Relaxed structures: I4/mmm Bi2O2Se(103) on P-4m2 InGaAs2(112) [zincblende (110)]

3 cells of Bi2O2Se(103) on 2 of InGaAs2(112), with [3-3-1] along [20-1]; the film is strained by +0.2% and −1.5% in the plane and +1.3% along its normal. The learned potential PET-MAD placed the film on the substrate, for up to three pairs of terminations. DFT then relaxed up to 6 Å on each side of the interface, with the rest of the substrate held and the rest of the film rigid, and the same atoms of each slab alone.

The interface (44 As, 48 Bi, 22 Ga, 22 In, 48 O and 24 Se atoms), relaxed in r2SCAN+rVV10:
208
Lattice="5.8388 8.3214 0 -5.8388 8.3214 0 0 0 57.6" pbc="T T F"
As -1.529 9.999 6.556
As 4.31 9.999 6.556
As -1.758 6.077 6.717
As 4.081 6.077 6.717
In -0.413 3.92 7.295
In -0.413 12.241 7.295
Ga -0.419 8.002 7.361
Ga 5.42 8.002 7.361
In -2.896 10.122 8.83
In 2.943 10.122 8.83
Ga -2.912 5.968 8.907
Ga 2.927 5.968 8.907
As -4.373 7.96 8.897
As 1.466 7.96 8.897
As 1.476 3.971 9.065
As 1.476 12.292 9.065
As -1.469 5.916 10.948
As -1.469 14.237 10.948
Ga -0.017 3.903 11.061
In -0.018 8.094 11.066
As -1.506 10.242 11.09
As 4.333 10.242 11.09
Ga -0.017 12.225 11.061
In -0.018 16.416 11.066
As 1.46 3.852 13.037
As 1.46 12.174 13.037
In -2.919 6.018 13.12
In 2.919 6.018 13.12
Ga -2.919 10.178 13.12
Ga 2.919 10.178 13.12
As -4.379 8.183 13.204
As 1.46 8.183 13.204
As -1.46 10.125 15.117
As 4.379 10.125 15.117
In 0 3.969 15.2
Ga 0 8.13 15.2
In 0 12.291 15.2
Ga 0 16.451 15.2
As -1.46 6.135 15.284
As -1.46 14.456 15.284
As -4.379 8.077 17.197
As 1.46 8.077 17.197
Ga -2.919 6.082 17.28
Ga 2.919 6.082 17.28
In -2.919 10.242 17.28
In 2.919 10.242 17.28
As 1.46 4.086 17.364
As 1.46 12.408 17.364
As -1.46 6.028 19.277
As -1.46 14.35 19.277
Ga 0 4.033 19.361
In 0 8.194 19.361
As -1.46 10.359 19.445
As 4.379 10.359 19.445
Ga 0 12.354 19.361
In 0 16.515 19.361
As 1.46 3.98 21.357
In -2.919 6.145 21.441
In 2.919 6.145 21.441
Ga -2.919 10.306 21.441
Ga 2.919 10.306 21.441
As 1.46 12.301 21.357
As -4.379 8.311 21.525
As 1.46 8.311 21.525
As -1.41 10.242 23.367
In -0.051 4.07 23.477
As 4.332 10.225 23.497
Ga -0.005 16.558 23.501
As -1.444 6.254 23.589
Ga 0.028 8.254 23.559
In 0.038 12.416 23.568
As -1.438 14.585 23.569
In -3.048 10.303 25.356
As 1.586 4.268 25.482
Ga 2.938 6.311 25.53
As -4.335 8.06 25.453
Ga -2.83 6.096 25.616
As 1.381 8.225 25.658
In 2.869 10.37 25.709
As 1.42 12.531 25.806
Ga 0.287 4.076 27.487
As -1.635 10.474 27.484
In -0.015 16.485 27.547
As -1.165 2.148 27.618
As -1.419 5.893 27.644
Ga -0.369 12.553 27.553
As 4.054 6.209 27.68
In -0.335 8.239 27.744
O 1.272 3.913 29.142
O -0.066 12.428 29.416
Se -4.52 8.549 29.894
Bi -2.976 10.871 29.881
O 3.008 12.091 29.983
Bi -1.109 2.537 30.375
Bi -2.524 5.983 30.379
Bi 1.299 5.982 30.396
Se -0.554 8.476 30.454
Bi -0.729 14.396 30.529
Se 3.223 8.553 30.706
Bi 1.158 11.357 30.855
O 3.269 5.042 31.169
O -0.616 5.096 31.152
O 1.181 13.438 31.453
O 1.32 6.359 32.597
O -2.581 6.384 32.732
O -0.689 14.738 32.776
Se 1.343 2.849 33.322
Bi 1.335 8.627 33.274
Bi -2.561 8.712 33.306
Bi 5.084 8.665 33.299
Bi 3.208 5.295 33.435
Bi -0.677 5.437 33.442
Se -0.669 11.192 33.401
Se 3.241 11.203 33.399
Bi 1.31 13.865 33.631
O -0.636 7.701 34.105
O 3.216 7.733 34.138
O -4.52 7.758 34.093
O -2.594 9.017 35.52
O 1.299 9.017 35.52
O 5.191 9.017 35.52
Bi -0.647 2.974 36.105
Bi -2.593 11.295 36.105
Bi 1.299 11.295 36.105
Se -2.595 5.509 36.239
Se 1.298 5.509 36.239
Se -0.649 13.83 36.239
Bi -4.538 8.098 36.365
Bi -0.646 8.098 36.365
Bi 3.247 8.098 36.365
O 1.298 2.026 36.953
O -0.648 10.347 36.953
O 3.245 10.347 36.953
O -0.647 3.337 38.369
O -2.594 11.659 38.369
O 1.299 11.659 38.369
Bi -0.647 5.615 38.953
Bi 3.246 5.615 38.953
Bi 1.299 13.937 38.953
Se -2.595 8.15 39.088
Se 1.298 8.15 39.088
Se 5.19 8.15 39.088
Bi 1.3 2.418 39.214
Bi -0.646 10.739 39.214
Bi 3.247 10.739 39.214
O -2.594 4.667 39.801
O 1.299 4.667 39.801
O -0.648 12.989 39.801
O -0.647 5.979 41.217
O 3.245 5.979 41.217
O 1.299 14.3 41.217
Bi -4.54 8.257 41.802
Bi -0.647 8.257 41.802
Bi 3.246 8.257 41.802
Se -0.649 2.47 41.936
Se -2.595 10.791 41.936
Se 1.298 10.791 41.936
Bi -2.592 5.059 42.063
Bi 1.3 5.059 42.063
Bi -0.646 13.38 42.063
O -2.594 7.309 42.65
O 1.299 7.309 42.65
O -0.648 15.63 42.65
O -4.54 8.62 44.066
O -0.647 8.62 44.066
O 3.245 8.62 44.066
Bi 1.299 2.576 44.651
Bi -0.647 10.898 44.651
Bi 3.246 10.898 44.651
Se -0.649 5.111 44.785
Se 3.244 5.111 44.785
Se 1.298 13.433 44.785
Bi -2.592 7.7 44.911
Bi 1.3 7.7 44.911
Bi 5.193 7.7 44.911
O -0.648 1.629 45.498
O -2.594 9.95 45.498
O 1.298 9.95 45.498
O 1.294 2.988 46.873
O -0.652 11.309 46.873
O 3.24 11.309 46.873
Bi -2.602 5.19 47.385
Bi 1.291 5.19 47.385
Bi -0.655 13.511 47.385
Se -4.523 7.756 47.669
Se -0.631 7.756 47.669
Se 3.262 7.756 47.669
Bi -0.643 2.038 47.855
Bi -2.59 10.359 47.855
Bi 1.303 10.359 47.855
O -0.655 4.319 48.307
O -2.602 12.64 48.307
O 1.291 12.64 48.307
O -2.609 5.535 49.7
O 1.283 5.535 49.7
O -0.663 13.857 49.7
Se 1.292 2.186 50.239
Bi -2.652 7.679 50.234
Bi 1.241 7.679 50.234
Bi 5.133 7.679 50.234
Se -0.654 10.507 50.239
Se 3.238 10.507 50.239
Bi -0.665 4.594 50.506
Bi -2.611 12.916 50.506
Bi 1.282 12.916 50.506
O -4.56 6.835 51.055
O -0.668 6.835 51.055
O 3.225 6.835 51.055

The strained slab of I4/mmm Bi2O2Se(103) alone (48 Bi, 48 O and 24 Se atoms), relaxed in r2SCAN+rVV10:
120
Lattice="5.8388 8.3214 0 -5.8388 8.3214 0 0 0 34.56" pbc="T T F"
O -2.5 3.85 6.686
O 1.394 3.848 6.685
O -0.546 12.17 6.687
Bi -2.511 6.098 7.282
Bi 1.383 6.096 7.282
Bi -0.564 14.428 7.284
Bi -0.35 2.993 7.538
Se -4.53 8.442 7.548
Se -0.636 8.443 7.55
Se 3.258 8.439 7.55
Bi -2.291 11.315 7.538
Bi 1.593 11.317 7.537
O -0.592 5.126 8.109
O 3.303 5.126 8.108
O 1.357 13.448 8.109
O -2.566 6.352 9.481
O 1.327 6.351 9.48
O -0.62 14.675 9.482
Bi -2.57 8.636 9.964
Bi 1.323 8.637 9.964
Bi 5.214 8.639 9.966
Se 1.194 2.9 10.098
Se -0.751 11.222 10.097
Se 3.143 11.221 10.1
Bi -0.602 5.499 10.386
Bi 3.291 5.499 10.385
Bi 1.345 13.821 10.386
O -4.534 7.684 10.925
O -0.64 7.684 10.925
O 3.253 7.683 10.925
O -2.596 9.034 12.306
O 1.296 9.034 12.306
O 5.189 9.034 12.306
Bi -0.649 2.991 12.891
Bi -2.596 11.312 12.891
Bi 1.297 11.312 12.891
Se -2.597 5.526 13.025
Se 1.295 5.526 13.025
Se -0.651 13.847 13.025
Bi -4.541 8.114 13.151
Bi -0.648 8.114 13.151
Bi 3.244 8.114 13.151
O 1.296 2.043 13.738
O -0.65 10.364 13.738
O 3.242 10.364 13.738
O -0.65 3.354 15.154
O -2.596 11.675 15.154
O 1.296 11.675 15.154
Bi -0.649 5.632 15.739
Bi 3.243 5.632 15.739
Bi 1.297 13.953 15.739
Se -2.597 8.167 15.873
Se 1.295 8.167 15.873
Se 5.188 8.167 15.873
Bi 1.298 2.434 16
Bi -0.648 10.756 16
Bi 3.244 10.756 16
O -2.597 4.684 16.587
O 1.296 4.684 16.587
O -0.65 13.005 16.587
O -0.65 5.995 18.003
O 3.243 5.995 18.003
O 1.296 14.316 18.003
Bi -4.542 8.273 18.588
Bi -0.649 8.273 18.588
Bi 3.243 8.273 18.588
Se -0.651 2.487 18.722
Se -2.597 10.808 18.722
Se 1.295 10.808 18.722
Bi -2.595 5.076 18.848
Bi 1.298 5.076 18.848
Bi -0.648 13.397 18.848
O -2.597 7.325 19.436
O 1.296 7.325 19.436
O -0.65 15.647 19.436
O -4.543 8.636 20.851
O -0.65 8.636 20.851
O 3.243 8.636 20.851
Bi 1.297 2.593 21.436
Bi -0.649 10.915 21.436
Bi 3.243 10.915 21.436
Se -0.651 5.128 21.57
Se 3.241 5.128 21.57
Se 1.295 13.45 21.57
Bi -2.595 7.717 21.697
Bi 1.298 7.717 21.697
Bi 5.191 7.717 21.697
O -0.65 1.645 22.284
O -2.597 9.967 22.284
O 1.296 9.967 22.284
O 1.291 3.005 23.659
O -0.655 11.326 23.659
O 3.238 11.326 23.659
Bi -2.604 5.207 24.17
Bi 1.288 5.207 24.17
Bi -0.658 13.528 24.17
Se -4.526 7.773 24.455
Se -0.633 7.773 24.455
Se 3.259 7.773 24.455
Bi -0.646 2.054 24.64
Bi -2.592 10.376 24.64
Bi 1.3 10.376 24.64
O -0.658 4.335 25.092
O -2.604 12.657 25.092
O 1.288 12.657 25.092
O -2.612 5.552 26.485
O 1.281 5.552 26.485
O -0.665 13.873 26.485
Se 1.29 2.202 27.024
Bi -2.655 7.696 27.019
Bi 1.238 7.696 27.019
Bi 5.131 7.696 27.019
Se -0.657 10.524 27.024
Se 3.236 10.524 27.024
Bi -0.667 4.611 27.292
Bi 3.225 4.611 27.292
Bi 1.279 12.932 27.292
O -4.563 6.852 27.841
O -0.67 6.852 27.841
O 3.222 6.852 27.841
